Relaxed structures: β-AlIn0.25Ga0.75O3/β-Al0.5In0.25Ga1.25O3 on β-Ga2O3(010)

Each layer is strained to the substrate's lattice, and an alloy is one ordered cell. In a superlattice, the layers' middles were held while the interfaces relaxed.

A superlattice of the two layers (Al22Ga27In7O84), relaxed in r2SCAN:
140
Lattice="5.809 0 0 -2.9251 11.8998 0 0 0 21.21" pbc="T T T"
Ga 4.325 0.99 0.025
O 0.174 1.779 0.012
O 2.676 1.883 0.007
In 2.961 4.058 0.015
O 0.103 6.05 0.022
O 2.875 6.179 0.012
Al -0.042 7.951 -0.001
O 0.088 9.872 0.013
O 2.703 10.002 0.013
Al -1.495 10.789 -0.002
Al 1.305 1.75 1.527
O 1.45 3.756 1.533
O 4.364 3.944 1.534
Ga 0.04 4.971 1.519
Ga 2.927 7.219 1.522
O -1.224 7.983 1.475
O 1.309 8.141 1.471
Al 1.507 10.037 1.52
O -1.463 11.783 1.467
O 1.361 11.858 1.541
O 0.177 1.777 3.049
O 2.676 1.883 3.044
O 2.883 6.188 3.046
Ga -0.068 7.926 3.04
Ga -1.498 10.814 3.038
Ga 4.323 0.991 3.059
In 2.961 4.058 3.052
O 0.107 5.981 3.061
O 0.148 9.892 3.054
O 2.671 9.96 3.05
Al 1.295 1.771 4.582
O 1.455 3.748 4.582
O 4.354 3.93 4.582
Ga 0.035 4.939 4.582
Ga 2.918 7.194 4.582
O -1.253 7.994 4.582
O 1.321 8.135 4.582
Al 1.508 10.041 4.582
O -1.465 11.826 4.582
O 1.372 11.865 4.582
Ga 4.323 0.992 6.109
O 0.168 1.797 6.109
O 2.676 1.886 6.109
In 2.962 4.047 6.109
O 0.102 5.971 6.109
O 2.878 6.172 6.109
Ga -0.058 7.922 6.109
O 0.15 9.896 6.109
O 2.669 9.965 6.109
Ga -1.497 10.806 6.109
Al 1.296 1.767 7.635
O 1.453 3.746 7.635
O 4.353 3.926 7.637
Ga 0.033 4.941 7.636
Ga 2.916 7.201 7.632
O -1.255 7.998 7.638
O 1.318 8.135 7.637
Al 1.506 10.035 7.635
O -1.464 11.821 7.644
O 1.371 11.861 7.63
Ga 4.322 0.989 9.151
O 0.175 1.776 9.163
O 2.674 1.881 9.168
In 2.957 4.057 9.161
O 0.105 5.982 9.153
O 2.882 6.188 9.163
Ga -0.07 7.924 9.175
O 0.149 9.89 9.162
O 2.67 9.952 9.164
Ga -1.499 10.804 9.179
Al 1.303 1.747 10.681
O 1.448 3.755 10.676
O 4.364 3.939 10.674
Ga 0.037 4.967 10.691
Ga 2.925 7.218 10.685
O -1.228 7.986 10.736
O 1.306 8.137 10.739
Al 1.504 10.034 10.69
O -1.465 11.78 10.743
O 1.36 11.855 10.667
Ga 4.324 0.989 12.18
O 0.172 1.778 12.193
O 2.674 1.88 12.197
In 2.96 4.055 12.19
O 0.099 6.049 12.184
O 2.872 6.176 12.193
Al -0.043 7.949 12.206
O 0.089 9.871 12.192
O 2.702 9.996 12.193
Al -1.496 10.784 12.207
Al 1.31 1.725 13.694
O 1.442 3.764 13.695
O 4.374 3.951 13.697
Ga 0.042 4.992 13.696
Ga 2.936 7.234 13.692
O -1.202 7.976 13.699
O 1.294 8.137 13.697
Al 1.502 10.034 13.695
O -1.466 11.737 13.704
O 1.349 11.851 13.69
Ga 4.322 0.988 15.199
O 0.179 1.755 15.199
O 2.671 1.874 15.199
In 2.954 4.066 15.199
O 0.1 6.059 15.199
O 2.876 6.192 15.199
Al -0.052 7.95 15.199
O 0.089 9.864 15.199
O 2.702 9.983 15.199
Al -1.498 10.78 15.199
Al 1.312 1.721 16.702
O 1.44 3.762 16.702
O 4.373 3.947 16.702
Ga 0.039 4.992 16.702
Ga 2.934 7.241 16.702
O -1.203 7.98 16.702
O 1.291 8.137 16.702
Al 1.5 10.029 16.702
O -1.465 11.732 16.702
O 1.348 11.846 16.702
Ga 4.323 0.986 18.211
O 0.179 1.757 18.208
O 2.673 1.876 18.207
In 2.956 4.066 18.209
O 0.103 6.059 18.208
O 2.877 6.194 18.208
Al -0.052 7.951 18.206
O 0.087 9.865 18.211
O 2.701 9.988 18.21
Al -1.499 10.785 18.206
Al 1.31 1.728 19.716
O 1.444 3.766 19.717
O 4.374 3.957 19.715
Ga 0.044 4.995 19.716
Ga 2.938 7.233 19.719
O -1.198 7.973 19.713
O 1.297 8.139 19.716
Al 1.503 10.035 19.717
O -1.466 11.739 19.707
O 1.349 11.853 19.723
